Relaxed surfaces of IrSr2O4 (Pbam)

Miller indices refer to the conventional cell with roughly a = 6.0 Å, b = 10.0 Å, c = 3.3 Å. A slab's termination, or an adsorbate's site, needn't be the most stable one. Unless it was free, the lattice is the bulk crystal's, which may come from another functional.

A (111) slab (8 Ir, 32 O and 16 Sr atoms), relaxed in r2SCAN:
56
Lattice="6.8823 0 0 1.6196 10.2425 0 0 0 25.78" pbc="T T F"
O 0.409 2.01 7.698
Sr 1.385 6.833 8.019
Sr 4.884 1.6 8.185
O 7.215 9.023 8.272
O 2.997 3.064 8.376
O 6.052 6.568 8.568
O 3.186 0.039 8.852
Ir 1.112 3.274 8.868
Ir 5.459 8.448 8.888
Sr 4.182 5.105 9.067
Sr 2.423 10.213 9.138
O 3.508 7.747 9.335
O 6.103 3.649 9.73
O 1.74 5.104 9.652
O 5.686 1.039 10.457
O 1.252 2.538 10.766
Sr 6.708 6.007 10.883
O 5.413 8.332 10.875
Sr 3.284 1.006 11.094
O 4.345 5.811 11.413
Ir 6.283 2.638 11.539
Ir 3.628 7.697 11.486
O 2.989 9.626 11.475
Sr 2.441 4.434 11.927
Sr 7.525 9.415 12.04
O 1.827 7.029 12.198
O 4.473 2.85 12.431
O 6.929 4.277 12.549
O 4 0.14 13.231
O 6.456 1.567 13.349
O 3.84 7.63 13.582
Sr 5.024 5.245 13.74
Sr 3.225 10.225 13.853
Ir 4.646 1.78 14.241
O 2.677 5.033 14.305
Ir 2.038 6.963 14.294
O 8.203 8.849 14.367
Sr 0.763 3.411 14.686
O 7.136 6.328 14.905
Sr 5.84 8.653 14.897
O 2.795 1.879 15.014
O 5.243 3.378 15.323
O 4.826 0.769 16.05
O 3.927 9.556 16.128
O 2.159 6.913 16.445
Sr 3.243 4.446 16.642
Sr 8.367 9.555 16.713
Ir 2.935 1.144 16.912
O 0.861 4.378 16.928
Ir 7.09 6.212 16.892
O 6.496 8.092 17.212
O 1.049 1.353 17.404
O 5.334 5.636 17.508
Sr 6.045 2.818 17.595
Sr 4.281 7.827 17.761
O 3.638 2.407 18.082

A (101) slab (8 Ir, 32 O and 16 Sr atoms), relaxed in r2SCAN:
56
Lattice="6.8823 0 0 0 9.8176 0 0 0 27.4072" pbc="T T F"
O 0.4 3.223 8.027
Sr 3.974 6.449 8.438
O 3.008 4.346 8.538
Sr 4.892 2.894 8.647
Ir 1.092 4.738 8.848
O 1.756 6.662 9.091
O 5.515 0.355 9.387
O 6.078 5.43 9.453
O 3.161 1.73 9.787
Sr 6.805 7.964 9.819
Sr 0.799 1.708 10.046
Ir 3.85 9.8 10.282
O 4.423 7.867 10.411
O 1.223 4.64 10.843
O 5.682 3.141 10.984
O 1.914 9.309 10.966
Sr 2.463 6.783 11.428
Ir 6.279 4.998 11.538
Sr 3.284 3.311 11.596
O 0.08 6.867 11.978
O 3.805 0.459 12.237
O 4.48 5.474 12.38
O 1.371 1.893 12.46
Sr 5.075 8.057 12.84
Ir 2.005 0.044 13.007
Sr 5.904 1.841 13.055
O 2.694 8.031 13.499
O 6.484 4.508 13.575
O 0.194 9.418 13.835
O 3.984 3.121 13.912
Ir 4.673 4.953 14.403
Sr 0.775 6.748 14.355
Sr 1.604 3.146 14.572
O 5.307 6.802 14.949
O 2.198 0.565 15.03
O 2.873 5.369 15.172
O 6.598 1.957 15.433
Sr 3.395 8.22 15.813
Ir 0.4 0.088 15.873
Sr 4.216 1.872 15.984
O 4.763 4.398 16.443
O 0.996 8.049 16.425
O 5.457 9.544 16.569
O 2.257 2.956 17.004
Ir 2.827 4.888 17.126
Sr 5.879 6.618 17.363
Sr 6.757 3.054 17.593
O 3.516 6.638 17.618
O 0.601 0.521 17.958
O 1.164 5.262 18.023
O 4.922 1.754 18.32
Ir 5.587 9.647 18.564
Sr 1.788 7.801 18.762
O 3.671 9.254 18.875
Sr 2.706 1.538 18.978
O 6.28 8.13 19.381

A (110) slab (8 Ir, 32 O and 16 Sr atoms, net moment 0.2 μB), relaxed in r2SCAN with the first 20 atoms held:
56
Lattice="6.6774 0 0 0 11.5154 0 0 0 25.6619" pbc="T T F"
O 1.669 6.496 10.984
O 5.008 6.496 10.984
Sr 1.669 9.122 10.989
Sr 5.008 9.122 10.989
O 0 10.867 11.371
O 3.339 10.867 11.371
Sr 1.669 3.852 11.785
Sr 5.008 3.852 11.785
Sr 1.669 0.359 12.831
Sr 5.008 0.359 12.831
O 0 4.859 13.245
O 3.339 4.859 13.245
Sr 1.669 6.605 13.627
Sr 5.008 6.605 13.627
O 1.669 9.231 13.632
O 5.008 9.231 13.632
O 1.669 2.665 14.128
O 5.008 2.665 14.128
O 0 11.423 14.56
O 3.339 11.423 14.56
Sr 1.669 8.547 7.86
O 0.003 1.659 8.251
O 3.335 1.659 8.251
Sr 1.669 3.379 8.517
Sr 5.008 3.364 8.522
O 1.669 6.06 8.501
O 5.008 5.954 8.588
O 1.669 10.956 9.113
O 5.008 11.013 9.163
O 0.043 8.202 9.461
O 3.296 8.202 9.461
Ir 3.352 0.51 9.743
Ir 6.664 0.51 9.743
Ir 3.357 6.262 9.743
Ir 6.659 6.262 9.743
O 0.006 4.264 10.043
O 3.332 4.264 10.043
O 1.669 1.539 10.519
O 5.008 1.557 10.514
Ir 0 3.685 14.886
Ir 3.338 3.685 14.886
Ir 0.026 9.456 14.885
Ir 3.312 9.456 14.885
O 0.01 7.413 15.317
O 3.329 7.413 15.317
O 5.008 4.776 15.546
O 1.669 4.705 15.56
Sr 5.008 0.733 16.055
Sr 1.669 0.974 16.078
O 1.669 9.65 16.095
O 5.008 9.785 16.124
O 3.43 2.511 16.618
O 6.586 2.511 16.618
Sr 1.669 6.733 16.792
Sr 5.008 7.671 16.907
Sr 5.008 3.817 17.648

A (121) slab (10 Ir, 40 O and 20 Sr atoms, net moment 3 μB), relaxed in r2SCAN with the first 24 atoms held:
70
Lattice="6.8823 0 0 3.2393 11.4228 0 0 0 27.7871" pbc="T T F"
O 1.221 0.538 11.708
O 3.434 6.081 11.99
Sr 6.481 10.281 12.012
O 4.588 8.734 12.092
Sr 9.112 8.344 12.559
Ir 6.274 0.488 12.719
Sr 6.676 4.055 12.878
O 4.317 3.665 13.345
Sr 2.425 2.118 13.425
O 5.472 6.318 13.447
O 4.445 0.438 13.729
O 6.949 1.894 13.99
Ir 3.643 5.453 13.973
O 7.22 9.013 13.957
O 9.723 10.468 14.217
O 1.814 4.589 14.5
Sr 4.861 8.788 14.522
O 2.969 7.241 14.601
Sr 7.492 6.852 15.069
Ir 7.894 10.418 15.228
Sr 5.056 2.562 15.387
Sr 0.805 0.626 15.934
O 2.698 2.173 15.854
O 3.852 4.825 15.956
O 3.797 4.974 7.275
Sr 3.087 7.302 7.746
Ir 2.81 3.752 8.221
Sr 6.044 5.164 8.301
O 7.877 6.656 8.42
O 8.713 9.263 8.562
O 7.844 3.507 8.905
O 0.293 0.767 8.996
Sr 4.789 0.337 9.215
Ir 7.081 8.404 9.165
O 2.837 2.079 9.375
O 5.081 7.519 9.392
O 6.321 10.173 9.596
Sr 3.953 9.99 9.955
Ir 0.999 1.974 10.257
Sr 8.361 5.553 10.489
O 5.955 5.135 10.739
Sr 4.146 3.563 10.961
O 7.007 7.714 11.03
O 6.055 1.949 11.26
O 8.834 10.575 11.379
O 1.705 3.365 11.517
Ir 5.227 6.917 11.457
O 6.065 10.412 16.18
O 5.607 7.559 16.427
O 5.311 0.358 16.536
Ir 2.042 3.989 16.47
O 8.118 8.992 16.693
O 7.144 3.189 16.883
O 8.177 5.729 17.109
Sr 3.203 7.306 17.126
Sr 5.719 5.495 17.676
Ir 6.276 8.992 17.679
Sr 3.291 1.018 17.99
O 4.446 9.252 18.101
O 0.903 0.854 18.32
O 2.125 3.374 18.527
Sr 9.338 10.639 18.615
Ir 7.082 2.604 18.795
O 6.832 7.604 18.81
O 6.956 10.273 18.89
O 3.758 5.829 19.127
O 5.376 1.819 19.276
Sr 8.323 5.805 19.5
O 6.472 4.29 19.691
Sr 4.209 3.802 20.105

A (110) slab (8 Ir, 32 O and 16 Sr atoms, net moment 2.1 μB), relaxed in r2SCAN with the first 24 atoms held:
56
Lattice="6.6774 0 0 0 11.5154 0 0 0 26.7077" pbc="T T F"
O 0 1.158 11.102
O 3.339 1.158 11.102
O 1.669 9.916 11.534
O 5.008 9.916 11.534
O 1.669 3.35 12.03
O 5.008 3.35 12.03
Sr 1.669 5.976 12.035
Sr 5.008 5.976 12.035
O 0 7.722 12.417
O 3.339 7.722 12.417
Sr 1.669 0.706 12.831
Sr 5.008 0.706 12.831
Sr 1.669 8.729 13.877
Sr 5.008 8.729 13.877
O 0 1.714 14.291
O 3.339 1.714 14.291
Sr 1.669 3.46 14.673
Sr 5.008 3.46 14.673
O 1.669 6.085 14.678
O 5.008 6.085 14.678
O 1.669 11.035 15.173
O 5.008 11.035 15.173
O 0 8.278 15.606
O 3.339 8.278 15.606
Sr 1.669 8.646 8.095
Sr 5.008 5.267 8.883
O 0.115 10.048 9.051
O 3.224 10.048 9.051
Sr 5.008 0.048 9.589
Sr 1.669 0.347 9.587
O 1.669 2.863 9.625
O 5.008 2.9 9.555
O 5.008 7.856 10.114
O 1.669 7.822 10.188
O 3.381 5.072 10.487
O 6.635 5.072 10.487
Ir 0.017 3.132 10.793
Ir 3.322 3.132 10.793
Ir 3.345 8.885 10.788
Ir 6.671 8.885 10.788
Ir 3.345 0.551 15.92
Ir 6.671 0.551 15.92
Ir 0.017 6.304 15.915
Ir 3.322 6.304 15.915
O 3.381 4.364 16.221
O 6.635 4.364 16.221
O 1.669 1.614 16.52
O 5.008 1.58 16.594
O 1.669 6.572 17.082
Sr 1.669 9.089 17.121
Sr 5.008 9.388 17.119
O 5.008 6.536 17.152
O 0.115 10.903 17.657
O 3.224 10.903 17.657
Sr 5.008 4.169 17.824
Sr 1.669 0.79 18.613

A (121) slab (20 Ir, 80 O and 40 Sr atoms, net moment 4.9 μB), relaxed in r2SCAN:
140
Lattice="11.8732 0 0 -3.7553 13.2424 0 0 0 27.9463" pbc="T T F"
O 1.983 10.966 7.227
Sr 5.771 5.593 7.849
Sr 4.034 12.228 7.758
Ir 0.572 11.552 8.238
O 4.689 7.622 8.285
Sr 2.693 8.884 8.353
O 6.638 0.831 8.484
Sr 4.723 2.307 8.486
O 9.373 0.688 8.566
O 7.376 7.271 8.67
O 3.994 4.541 8.837
O 3.631 0.018 8.978
O -2.91 13.152 9.009
O -1.16 6.471 9.064
Ir 6.175 8.717 9.112
Ir 8.123 2.024 9.195
O 1.448 7.002 9.159
Sr -2.109 8.664 9.239
Sr -0.253 2.067 9.284
O 6.803 3.62 9.407
O 4.819 10.389 9.37
O -0.999 11.049 9.421
O 9.586 3.225 9.591
O 7.711 9.855 9.566
O 0.47 4.309 9.941
Sr 8.754 5.461 9.912
Sr 6.961 12.113 9.885
Ir 0.239 6.159 10.319
Sr 3.736 6.589 10.297
Ir -1.588 12.797 10.307
Sr 5.704 0.042 10.549
O 2.794 8.924 10.801
O 4.684 2.211 10.867
Sr 2.707 3.689 10.858
O 5.532 8.569 10.994
Sr 0.766 10.197 11.038
O 7.441 1.918 11.08
O 10.749 0.991 11.346
O 1.674 1.31 11.289
O -0.273 7.951 11.28
O 8.827 7.616 11.359
Ir 4.311 10.077 11.434
Ir 6.192 3.431 11.472
O 1.797 5.92 11.585
O -0.096 12.479 11.592
O -2.915 12.188 11.737
O -1.088 5.598 11.805
Sr 9.908 3.2 12.004
O 7.78 4.556 12.008
O 4.894 4.951 11.957
Sr 7.986 9.798 11.99
O 5.916 11.196 11.957
O 3.015 11.571 11.952
Sr 8.747 0.131 12.463
Sr 6.802 6.722 12.451
Ir 0.313 0.719 12.731
Ir -1.604 7.36 12.739
Sr 3.783 1.316 12.939
Sr 1.979 7.909 12.946
O 2.817 3.469 13.385
O 0.929 10.054 13.446
O 5.663 3.096 13.472
Sr 0.815 4.848 13.487
O 3.802 9.72 13.452
Sr -1.065 11.489 13.551
O -0.222 2.461 13.775
O -2.129 9.115 13.778
O 8.811 2.124 13.91
O 6.913 8.744 13.877
Ir 4.363 4.604 13.973
O -0.085 7.084 14.036
Ir 2.485 11.225 13.973
O 1.812 0.464 14.069
O 10.854 0.093 14.168
O 8.948 6.747 14.171
Sr 6.035 10.961 14.395
Sr 7.91 4.36 14.46
O 3.063 6.113 14.474
O 4.041 12.397 14.5
O 1.168 12.731 14.495
O 5.908 5.74 14.561
Sr 6.746 1.3 15.001
Sr 4.942 7.893 15.007
Ir 10.33 1.849 15.208
Ir 8.412 8.489 15.215
Sr 1.923 2.486 15.495
Sr -0.022 9.078 15.483
O 0.945 4.652 15.938
Sr -1.183 6.008 15.943
O 3.831 4.257 15.989
O 1.955 10.88 15.995
O -0.946 11.255 15.99
Sr -3.017 12.652 15.957
O 9.813 3.611 16.142
O 7.885 10.263 16.209
O 6.929 3.288 16.362
O 5.065 9.972 16.355
Ir 2.533 5.777 16.475
Ir 0.659 12.374 16.512
O -0.102 1.592 16.588
O -2.024 8.218 16.601
O 8.998 1.258 16.666
O 7.051 7.899 16.658
O 1.284 7.291 16.866
Sr 4.204 12.253 16.909
O 3.193 0.639 16.953
O 5.931 0.284 17.145
Sr 6.018 5.52 17.088
O 4.042 6.998 17.079
Sr 3.021 9.166 17.397
Sr 4.989 2.619 17.649
Ir 8.486 3.049 17.627
Ir 6.558 9.653 17.639
Sr -0.029 3.747 18.035
O 8.255 4.9 18.006
Sr -1.991 10.337 18.061
O -0.861 5.984 18.355
O -2.741 12.596 18.381
O 1.922 5.588 18.539
O 5.969 11.402 18.526
O 0.151 12.062 18.576
Sr 10.834 0.544 18.708
Sr 8.978 7.141 18.662
Ir 2.55 0.491 18.834
O 7.277 2.206 18.787
Ir 0.602 7.184 18.752
O 9.885 2.737 18.883
O 7.88 9.298 18.937
O 5.094 9.19 18.969
O 4.731 4.667 19.11
O 1.349 1.938 19.277
O -0.647 8.52 19.38
Sr 4.002 6.901 19.46
O 2.087 8.377 19.462
Sr 6.032 0.324 19.593
O 4.036 1.587 19.662
Ir 4.398 10.899 19.708
Sr 2.954 3.616 20.098
Sr 0.936 10.222 20.188
O 2.987 11.485 20.719
